Relaxed structures from a DFT study of N on Te's site at the coherent twin boundary on (111) in ZnTe (F-43m)

They can include metastable forms and reference structures, such as a clean host or a free molecule. Learned potentials proposed many of the starting structures, and made any amorphous part.

A guest at one site (NTe119Zn120, charge -1), relaxed in r2SCAN:
240
Lattice="12.9704 -7.4884 0 0 14.9769 0 0 0 35.3345" pbc="T T T"
Zn 10.8 -3.778 0.017
Zn 4.299 0.026 0.017
Zn 8.648 0.001 0.005
Zn 2.172 3.71 0.017
Zn 10.844 3.754 0.017
Zn 4.324 7.489 0.005
Zn 8.673 7.515 0.017
Zn 2.127 11.243 0.017
Zn 0.001 0 0.648
Te 10.896 -3.86 2.646
Te 6.475 -3.737 2.631
N 0.001 0.001 2.629
Te 4.18 -0.016 2.646
Te 8.647 0.001 2.645
Te 2.076 3.628 2.646
Te 6.497 3.751 2.631
Te 10.867 3.878 2.646
Te 0.001 7.476 2.631
Te 4.324 7.489 2.645
Te 8.791 7.472 2.646
Te 2.105 11.366 2.646
Zn 1.622 -0.935 3.285
Zn 0.001 1.873 3.284
Zn 11.35 6.553 3.285
Zn 8.66 -4.999 3.461
Zn 10.824 -1.328 3.48
Zn 6.409 -1.22 3.48
Zn 4.312 2.49 3.461
Zn 8.71 2.55 3.48
Zn 2.148 6.161 3.48
Zn 6.562 6.269 3.48
Zn 0.001 10 3.461
Zn 4.262 10.038 3.48
Te 2.101 -1.212 6.012
Te 0.001 2.426 6.012
Te 10.87 6.276 6.012
Te 8.657 -4.997 6.131
Te 10.807 -1.265 6.134
Te 6.472 -1.237 6.134
Te 4.314 2.491 6.131
Te 8.664 2.504 6.134
Te 2.164 6.223 6.134
Te 6.5 6.251 6.134
Te 0.001 9.997 6.131
Te 4.308 9.992 6.134
Zn 4.26 -2.459 6.939
Zn 0.001 4.919 6.939
Zn 8.711 5.03 6.94
Zn 10.84 -6.258 7.005
Zn 8.634 -2.507 7.005
Zn 2.132 1.231 7.005
Zn 10.826 1.243 7.005
Zn 6.482 1.266 7.005
Zn 4.338 4.981 7.006
Zn 2.145 8.731 7.005
Zn 6.489 8.755 7.005
Zn 0.001 12.517 7.005
Te 4.303 -2.484 9.634
Te 0 4.968 9.633
Te 8.668 5.005 9.634
Te 10.81 -6.24 9.675
Te 8.639 -2.496 9.676
Te 2.161 1.248 9.675
Te 10.813 1.241 9.676
Te 6.49 1.255 9.676
Te 4.332 4.993 9.676
Te 2.158 8.729 9.676
Te 6.481 8.744 9.676
Te 0 12.482 9.675
Zn 10.818 -1.263 10.543
Zn 6.468 -1.248 10.543
Zn 8.656 2.512 10.543
Zn 2.153 6.225 10.543
Zn 6.503 6.24 10.543
Zn 4.315 10 10.543
Zn 8.647 -4.993 10.558
Zn 2.157 -1.245 10.56
Zn 0 2.491 10.56
Zn 4.323 2.496 10.558
Zn 10.814 6.243 10.56
Zn 0 9.985 10.558
Te 8.647 -4.992 13.217
Te 10.812 -1.252 13.205
Te 2.162 -1.248 13.218
Te 6.48 -1.249 13.205
Te 0 2.496 13.218
Te 4.324 2.496 13.217
Te 8.649 2.501 13.205
Te 2.159 6.236 13.205
Te 6.491 6.24 13.205
Te 10.809 6.241 13.218
Te 0 9.984 13.217
Te 4.322 9.99 13.205
Zn 6.484 -3.743 14.097
Zn 10.809 -3.744 14.101
Zn 0 0 14.101
Zn 4.324 0 14.101
Zn 8.647 0 14.083
Zn 2.162 3.744 14.101
Zn 6.487 3.745 14.097
Zn 10.809 3.744 14.101
Zn 0 7.487 14.097
Zn 4.324 7.489 14.083
Zn 8.647 7.489 14.101
Zn 2.162 11.233 14.101
Te 8.647 0 16.745
Te 4.324 7.488 16.745
Te 6.484 -3.744 16.755
Te 10.808 -3.744 16.758
Te 0 0 16.758
Te 4.324 0 16.758
Te 2.162 3.745 16.758
Te 6.486 3.745 16.755
Te 10.809 3.744 16.758
Te 0 7.487 16.755
Te 8.646 7.489 16.758
Te 2.162 11.232 16.758
Zn 10.808 -6.24 17.646
Zn 4.324 -2.496 17.646
Zn 8.646 -2.494 17.643
Zn 2.162 1.248 17.646
Zn 6.488 1.248 17.643
Zn 10.807 1.246 17.643
Zn 0 4.992 17.646
Zn 4.325 4.995 17.643
Zn 8.647 4.992 17.646
Zn 2.163 8.734 17.643
Zn 6.483 8.736 17.643
Zn 0 12.48 17.646
Te 10.809 -6.24 20.299
Te 4.324 -2.496 20.299
Te 8.647 -2.495 20.298
Te 2.162 1.248 20.299
Te 6.487 1.248 20.298
Te 10.808 1.247 20.298
Te 0 4.992 20.299
Te 4.324 4.994 20.298
Te 8.647 4.992 20.299
Te 2.163 8.735 20.298
Te 6.484 8.736 20.298
Te 0 12.481 20.299
Zn 8.646 -4.992 21.188
Zn 2.162 -1.248 21.191
Zn 6.485 -1.248 21.192
Zn 10.809 -1.249 21.192
Zn 0 2.496 21.191
Zn 4.324 2.496 21.188
Zn 8.647 2.497 21.192
Zn 2.161 6.24 21.192
Zn 6.486 6.24 21.192
Zn 10.808 6.24 21.191
Zn 0 9.983 21.188
Zn 4.323 9.985 21.192
Te 8.648 -4.993 23.838
Te 6.484 -1.25 23.842
Te 2.162 -1.248 23.84
Te 10.811 -1.248 23.842
Te 0 2.496 23.84
Te 4.322 2.495 23.838
Te 8.646 2.498 23.842
Te 2.16 6.24 23.842
Te 6.486 6.238 23.842
Te 10.809 6.24 23.84
Te 0 9.986 23.838
Te 4.325 9.986 23.842
Zn 6.49 -3.747 24.745
Zn 10.809 -3.746 24.742
Zn 0 0 24.74
Zn 4.322 0 24.742
Zn 8.647 0 24.736
Zn 2.162 3.743 24.742
Zn 6.481 3.741 24.745
Zn 10.81 3.745 24.742
Zn 0 7.493 24.745
Zn 4.323 7.488 24.736
Zn 8.648 7.489 24.742
Zn 2.161 11.233 24.742
Te 6.499 -3.752 27.402
Te 10.812 -3.745 27.398
Te 0 0 27.395
Te 4.322 -0.002 27.398
Te 8.647 0 27.389
Te 2.159 3.743 27.398
Te 6.473 3.737 27.402
Te 10.808 3.747 27.398
Te 0 7.504 27.402
Te 4.324 7.489 27.389
Te 8.65 7.486 27.398
Te 2.163 11.236 27.398
Zn 8.662 -5 28.32
Zn 6.487 -1.251 28.29
Zn 2.159 -1.246 28.304
Zn 10.811 -1.245 28.29
Zn 0.001 2.492 28.304
Zn 4.31 2.488 28.32
Zn 8.644 2.497 28.29
Zn 2.16 6.244 28.29
Zn 6.484 6.237 28.29
Zn 10.813 6.243 28.304
Zn 0.001 10.001 28.32
Zn 4.328 9.985 28.29
Te 6.489 -1.253 30.928
Te 2.159 -1.246 30.946
Te 10.812 -1.242 30.928
Te 0.001 2.493 30.946
Te 8.641 2.496 30.928
Te 2.16 6.246 30.928
Te 6.482 6.235 30.928
Te 10.812 6.242 30.946
Te 4.33 9.984 30.928
Te 8.68 -5.011 30.966
Te 4.291 2.478 30.966
Te 0.001 10.022 30.966
Zn 4.325 -2.496 31.827
Zn 8.654 -2.5 31.822
Zn 6.479 1.245 31.822
Zn 10.81 1.256 31.822
Zn 0.001 4.993 31.827
Zn 4.318 4.988 31.822
Zn 8.647 4.992 31.827
Zn 2.161 8.744 31.822
Zn 6.493 8.734 31.822
Zn 10.848 -6.263 31.908
Zn 2.123 1.226 31.908
Zn 0.001 12.526 31.908
Te 4.31 -2.488 34.459
Te 8.654 -2.5 34.459
Te 6.479 1.245 34.459
Te 10.81 1.256 34.459
Te 0.001 4.977 34.459
Te 4.318 4.988 34.459
Te 8.662 5.001 34.459
Te 2.162 8.745 34.459
Te 6.493 8.734 34.459
Te 10.901 -6.293 34.559
Te 2.071 1.196 34.559
Te 0.001 12.587 34.559
Zn 6.473 -3.736 35.323
Zn 6.498 3.752 35.323
Zn 0.001 7.475 35.323

A guest at one site (NTe119Zn120, charge -1), relaxed in r2SCAN:
240
Lattice="12.9704 -7.4884 0 0 14.9769 0 0 0 35.3345" pbc="T T T"
Zn 8.647 0 -0.001
Zn 4.323 7.488 -0.001
Te 6.486 -3.745 2.643
Te 10.809 -3.744 2.642
Te 0 0 2.643
Te 4.323 -0.001 2.642
Te 2.161 3.744 2.642
Te 6.484 3.743 2.643
Te 10.808 3.744 2.642
Te 0 7.49 2.643
Te 8.647 7.488 2.642
Te 2.162 11.233 2.642
Te 8.647 0 2.65
Te 4.323 7.488 2.65
Zn 8.649 -4.994 3.538
Zn 6.482 -1.25 3.542
Zn 2.162 -1.248 3.538
Zn 10.811 -1.25 3.542
Zn 0 2.496 3.538
Zn 4.321 2.495 3.538
Zn 8.646 2.499 3.542
Zn 2.159 6.239 3.542
Zn 6.488 6.238 3.542
Zn 10.808 6.24 3.538
Zn 0 9.987 3.538
Zn 4.323 9.988 3.542
Te 8.65 -4.995 6.183
Te 6.478 -1.251 6.188
Te 10.814 -1.253 6.188
Te 2.159 -1.247 6.184
Te 0 2.493 6.184
Te 4.319 2.494 6.183
Te 8.648 2.504 6.188
Te 2.156 6.236 6.188
Te 6.492 6.238 6.188
Te 10.811 6.242 6.184
Te 0 9.989 6.183
Te 4.322 9.992 6.188
Zn 10.813 -6.243 7.093
Zn 4.312 -2.489 7.109
Zn 8.645 -2.496 7.08
Zn 2.157 1.246 7.093
Zn 6.486 1.249 7.08
Zn 10.809 1.247 7.08
Zn 0 4.979 7.109
Zn 4.325 4.993 7.08
Zn 8.658 4.999 7.11
Zn 2.161 8.735 7.08
Zn 6.484 8.738 7.08
Zn 0 12.486 7.093
Te 10.812 -6.242 9.745
Te 8.641 -2.496 9.729
Te 2.159 1.247 9.745
Te 10.812 1.243 9.729
Te 6.488 1.254 9.729
Te 4.33 4.992 9.729
Te 2.159 8.732 9.729
Te 6.482 8.742 9.729
Te 0 12.485 9.745
Te 4.291 -2.477 9.766
Te 0 4.955 9.766
Te 8.679 5.011 9.766
Zn 8.647 -4.992 10.633
Zn 10.809 -1.255 10.627
Zn 6.478 -1.245 10.626
Zn 4.324 2.497 10.633
Zn 8.653 2.501 10.627
Zn 2.161 6.233 10.627
Zn 6.492 6.244 10.626
Zn 0 9.985 10.633
Zn 4.317 9.989 10.627
Zn 2.123 -1.225 10.711
Zn 0 2.451 10.711
Zn 10.848 6.263 10.711
Te 8.662 -5 13.263
Te 10.81 -1.255 13.262
Te 6.479 -1.244 13.262
Te 4.309 2.489 13.263
Te 8.653 2.501 13.262
Te 2.161 6.233 13.262
Te 6.493 6.244 13.262
Te 0 10.002 13.263
Te 4.318 9.989 13.262
Te 2.071 -1.195 13.361
Te 0.001 2.392 13.361
Te 10.9 6.293 13.361
Zn 6.498 -3.751 14.126
Zn 8.647 0.001 14.142
Zn 6.473 3.738 14.126
Zn 0 7.504 14.126
Zn 4.324 7.489 14.142
Zn 10.844 -3.753 14.154
Zn 4.298 -0.026 14.154
Zn 2.127 3.736 14.154
Zn 10.799 3.78 14.154
Zn 8.672 7.463 14.154
Zn 2.172 11.268 14.154
Zn 0 0 14.783
Te 10.867 -3.876 16.783
Te 6.497 -3.751 16.768
N 0.001 0.001 16.764
Te 4.18 0.016 16.783
Te 8.647 0.001 16.783
Te 2.104 3.612 16.783
Te 6.474 3.738 16.768
Te 10.895 3.861 16.783
Te 0.001 7.502 16.768
Te 4.324 7.489 16.783
Te 8.791 7.505 16.783
Te 2.076 11.349 16.783
Zn 11.35 -6.552 17.419
Zn 1.622 0.937 17.419
Zn 0 13.106 17.42
Zn 4.312 -2.489 17.6
Zn 8.709 -2.548 17.618
Zn 6.409 1.221 17.618
Zn 10.824 1.329 17.618
Zn 4.262 4.94 17.618
Zn 0.001 4.979 17.6
Zn 8.659 5 17.6
Zn 6.562 8.709 17.618
Zn 2.147 8.817 17.618
Te 10.87 -6.276 20.146
Te 2.101 1.213 20.146
Te 0 12.552 20.147
Te 4.315 -2.491 20.271
Te 8.663 -2.503 20.272
Te 6.471 1.238 20.272
Te 10.808 1.266 20.272
Te 0 4.982 20.271
Te 4.308 4.985 20.273
Te 8.656 4.997 20.27
Te 6.5 8.727 20.272
Te 2.164 8.754 20.273
Zn 8.712 -5.03 21.073
Zn 6.484 -1.264 21.139
Zn 2.131 -1.23 21.135
Zn 10.824 -1.242 21.139
Zn 0 2.46 21.135
Zn 4.259 2.459 21.073
Zn 8.634 2.506 21.139
Zn 2.147 6.247 21.139
Zn 6.488 6.224 21.139
Zn 10.84 6.258 21.135
Zn 4.337 9.994 21.139
Zn 0 10.059 21.073
Te 8.669 -5.005 23.756
Te 6.489 -1.253 23.8
Te 2.159 -1.246 23.794
Te 10.811 -1.243 23.8
Te 0 2.493 23.793
Te 4.302 2.483 23.756
Te 8.642 2.496 23.8
Te 2.16 6.245 23.8
Te 6.482 6.236 23.8
Te 10.812 6.242 23.794
Te 0 10.01 23.756
Te 4.329 9.984 23.8
Zn 6.507 -3.757 24.663
Zn 10.812 -3.747 24.675
Zn 0 0 24.685
Zn 4.32 -0.001 24.675
Zn 8.647 0 24.682
Zn 2.159 3.741 24.675
Zn 6.464 3.732 24.663
Zn 10.81 3.748 24.675
Zn 0 7.513 24.663
Zn 4.324 7.488 24.682
Zn 8.651 7.487 24.675
Zn 2.161 11.236 24.675
Te 6.493 -3.749 27.339
Te 10.809 -3.744 27.347
Te 4.324 0 27.347
Te 2.162 3.745 27.347
Te 6.478 3.74 27.339
Te 10.809 3.744 27.347
Te 0 7.497 27.339
Te 8.647 7.488 27.347
Te 2.163 11.232 27.347
Te 0 0 27.355
Te 8.647 0 27.352
Te 4.324 7.488 27.352
Zn 8.65 -4.994 28.24
Zn 6.486 -1.253 28.233
Zn 2.163 -1.249 28.238
Zn 10.813 -1.246 28.234
Zn 0 2.498 28.238
Zn 4.321 2.495 28.24
Zn 8.643 2.498 28.233
Zn 2.158 6.243 28.233
Zn 6.485 6.236 28.233
Zn 10.808 6.24 28.238
Zn 0 9.987 28.24
Zn 4.328 9.986 28.234
Te 8.647 -4.993 30.895
Te 2.163 -1.249 30.893
Te 6.485 -1.25 30.89
Te 10.81 -1.248 30.89
Te 0 2.497 30.893
Te 4.323 2.496 30.895
Te 8.646 2.497 30.89
Te 2.16 6.241 30.89
Te 6.485 6.239 30.89
Te 10.808 6.24 30.893
Te 0 9.985 30.895
Te 4.325 9.985 30.89
Zn 10.809 -6.241 31.782
Zn 4.324 -2.497 31.782
Zn 8.648 -2.495 31.781
Zn 2.161 1.247 31.782
Zn 6.486 1.246 31.781
Zn 10.807 1.248 31.781
Zn 0 4.993 31.782
Zn 4.323 4.993 31.781
Zn 8.646 4.991 31.782
Zn 2.163 8.736 31.781
Zn 6.485 8.735 31.781
Zn 0 12.481 31.782
Te 10.809 -6.241 34.435
Te 4.324 -2.497 34.435
Te 8.647 -2.495 34.435
Te 2.161 1.248 34.435
Te 6.486 1.247 34.435
Te 10.807 1.247 34.435
Te 0 4.993 34.435
Te 4.323 4.993 34.435
Te 8.646 4.991 34.435
Te 2.163 8.736 34.435
Te 6.484 8.735 34.435
Te 0 12.48 34.435
Zn 6.486 -3.745 35.328
Zn 10.809 -3.744 35.327
Zn 0 0 35.328
Zn 4.324 -0.001 35.327
Zn 2.162 3.744 35.327
Zn 6.484 3.743 35.328
Zn 10.808 3.744 35.327
Zn 0 7.489 35.328
Zn 8.647 7.488 35.327
Zn 2.162 11.232 35.327
